Relaxed point defects in W2SiGe3 (P4mm)

Each is one defect in a periodic cell, named by the atoms that it adds and removes. Nearby atoms may have rearranged, and its site needn't be the most stable one. Unless it was free, the lattice is the bulk crystal's, which may come from another functional.

As in place of one Ge atom (AsGe23Si8W16), relaxed in r2SCAN:
48
Lattice="-6.5893 -6.5893 0 6.5893 -6.5893 0 0 6.5893 8.0934" pbc="T T T"
W 0.005 -9.884 0.011
W -3.292 -6.586 0.011
W 0.005 -6.586 0.018
W 3.303 -6.586 0.011
W -3.289 -3.292 0.01
W 0.005 -3.289 0.011
W 3.3 -3.292 0.01
W 0.005 0.003 0.032
Si -1.641 -8.233 1.285
Si 1.652 -8.233 1.285
Si -4.916 -4.919 1.274
Si -1.641 -4.94 1.285
Si 1.652 -4.94 1.285
Si 4.927 -4.918 1.274
Si -1.663 -1.665 1.275
Si 1.673 -1.665 1.274
Ge 0.005 -9.872 2.65
Ge -3.281 -6.586 2.65
Ge 3.291 -6.586 2.65
Ge 0.005 -3.3 2.65
Ge 0.005 -6.586 2.655
Ge -3.29 -3.292 2.657
Ge 3.3 -3.292 2.657
As 0.005 0.003 2.667
W -1.646 -8.237 3.988
W 1.656 -8.237 3.988
W -4.95 -4.953 3.972
W 4.961 -4.953 3.972
W -1.646 -4.936 3.988
W 1.656 -4.935 3.988
W -1.629 -1.631 3.972
W 1.639 -1.63 3.972
Ge 0.005 -6.586 5.311
Ge -3.29 -3.292 5.315
Ge 0.005 -3.29 5.311
Ge 3.3 -3.292 5.315
Ge -3.288 0.003 5.31
Ge 3.298 0.003 5.311
Ge 0.005 3.296 5.311
Ge 0.005 0.003 5.361
Ge -1.637 -4.944 6.77
Ge 1.647 -4.944 6.77
Ge -4.942 -1.639 6.77
Ge -1.646 -1.648 6.774
Ge 1.656 -1.648 6.774
Ge 4.953 -1.639 6.77
Ge -1.646 1.654 6.774
Ge 1.656 1.654 6.774
